Relaxed structures from a DFT study of the aqueous cleavage of the Si-Ge bond of SiH(GeH3)2-GeH3 (a cluster model of SiGe) by water; 3 further explicit waters

They can include metastable forms and fragments. Learned potentials proposed many of the starting structures.

The reactants' complex (3 Ge, 18 H, 4 O and 1 Si atoms, singlet), relaxed in B3LYP-D4 in a continuum of water:
26
pbc="F F F"
Ge -0.349 2.908 2.13
Si 0.119 1.168 0.56
Ge 2.405 0.486 0.742
Ge -0.322 1.923 -1.666
O -1.996 -1.511 -1.815
O 0.73 -1.888 -1.917
O -2.028 -2.599 0.721
O 0.698 -2.97 0.606
H -1.821 3.366 2.039
H 0.551 4.129 1.846
H -0.081 2.444 3.578
H -0.757 0.003 0.854
H 2.587 -0.532 1.89
H 3.314 1.701 1.027
H 2.892 -0.176 -0.564
H -1.828 1.815 -1.998
H 0.454 1.08 -2.7
H 0.104 3.396 -1.837
H -0.232 -1.662 -1.958
H -2.275 -0.583 -1.781
H 1.192 -1.037 -1.972
H -1.049 -2.735 0.782
H -2.099 -1.846 -0.89
H -2.224 -1.918 1.381
H 0.819 -2.547 -0.281
H 1.199 -2.414 1.222

The products' complex (3 Ge, 18 H, 4 O and 1 Si atoms, singlet), relaxed in B3LYP-D4 in a continuum of water:
26
pbc="F F F"
Ge -0.454 2.953 1.265
Si 0.12 0.786 2.095
Ge -1.778 -0.681 2.124
Ge -1.446 -0.81 -1.984
O 2.214 -1.412 -2.212
O 1.366 -2.299 0.241
O 2.056 1.199 -1.307
O 1.359 0.189 1.154
H -1.53 3.603 2.162
H 0.774 3.889 1.238
H -1.016 2.866 -0.169
H 0.605 0.928 3.498
H -2.738 -0.414 0.948
H -2.57 -0.477 3.435
H -1.342 -2.161 2.056
H -2.925 -0.46 -2.234
H -1.361 -2.118 -1.18
H -0.732 -0.996 -3.337
H 1.536 -1.542 -2.893
H 2.163 -0.45 -1.987
H 1.64 -2.079 -0.687
H 0.44 -2.581 0.167
H 1.799 0.923 -0.394
H 1.249 1.592 -1.674
H -0.775 0.325 -1.203
H 1.346 -0.775 0.878

An intermediate (3 Ge, 18 H, 4 O and 1 Si atoms, singlet), relaxed in B3LYP-D4 in a continuum of water:
26
pbc="F F F"
Ge 1.52 0.447 0.97
Si -0.873 0.374 0.898
Ge -1.967 2.004 -0.473
Ge -0.892 2.146 2.855
O 0.381 -0.469 -2.661
O 1.912 -2.404 -2.316
O -0.871 -0.972 -0.38
O 0.753 -3.067 -0.207
H 2.047 -0.141 2.303
H 2.277 -0.295 -0.161
H 1.994 1.919 0.934
H -1.68 -0.457 1.838
H -2.404 1.498 -1.875
H -1.027 3.211 -0.715
H -3.237 2.581 0.201
H -0.092 1.759 4.157
H -0.405 3.63 2.653
H -2.324 2.391 3.466
H -0.227 -0.573 -3.41
H -0.172 -0.602 -1.831
H 1.307 -1.562 -2.554
H 2.815 -2.083 -2.145
H 0.11 -2.293 -0.175
H -1.76 -1.317 -0.562
H 1.508 -2.744 -1.394
H 1.306 -2.982 0.586

An intermediate (3 Ge, 18 H, 4 O and 1 Si atoms, singlet), relaxed in B3LYP-D4 in a continuum of water:
26
pbc="F F F"
Ge 2.108 2.531 1.045
Si 0.237 2.069 -0.368
Ge 0.922 0.956 -2.376
Ge -2.847 -0.728 -1.235
O -1.779 -2.616 1.79
O 0.038 -0.813 1.986
O 2.106 -1.523 0.627
O -0.83 1.119 0.517
H 1.651 2.982 2.448
H 3.013 1.293 1.21
H 2.957 3.661 0.425
H -0.432 3.351 -0.727
H 1.266 -0.523 -2.091
H 2.19 1.63 -2.945
H -0.163 0.982 -3.472
H -3.04 -2.177 -0.561
H -4.387 -0.565 -1.614
H -2.397 -1.311 -2.649
H -2.236 -2.466 0.934
H 2.816 -0.888 0.817
H -0.668 -1.557 1.916
H -1.423 -3.517 1.733
H -0.32 -0.016 1.456
H 1.884 -1.366 -0.307
H 0.87 -1.123 1.474
H -1.534 0.619 -0.034

A reactant or product on its own (2 Ge, 8 H, 1 O and 1 Si atoms, singlet), relaxed in B3LYP-D4 in a continuum of water:
12
pbc="F F F"
O -0.888 0.195 2.021
Si 0.234 -0.151 0.826
Ge 0.859 1.815 -0.393
Ge -0.575 -1.838 -0.672
H -1.759 0.521 1.744
H 1.406 -0.667 1.578
H 1.937 1.473 -1.443
H 1.424 2.909 0.54
H -0.359 2.405 -1.136
H -1.83 -1.343 -1.421
H -0.95 -3.135 0.079
H 0.502 -2.183 -1.724
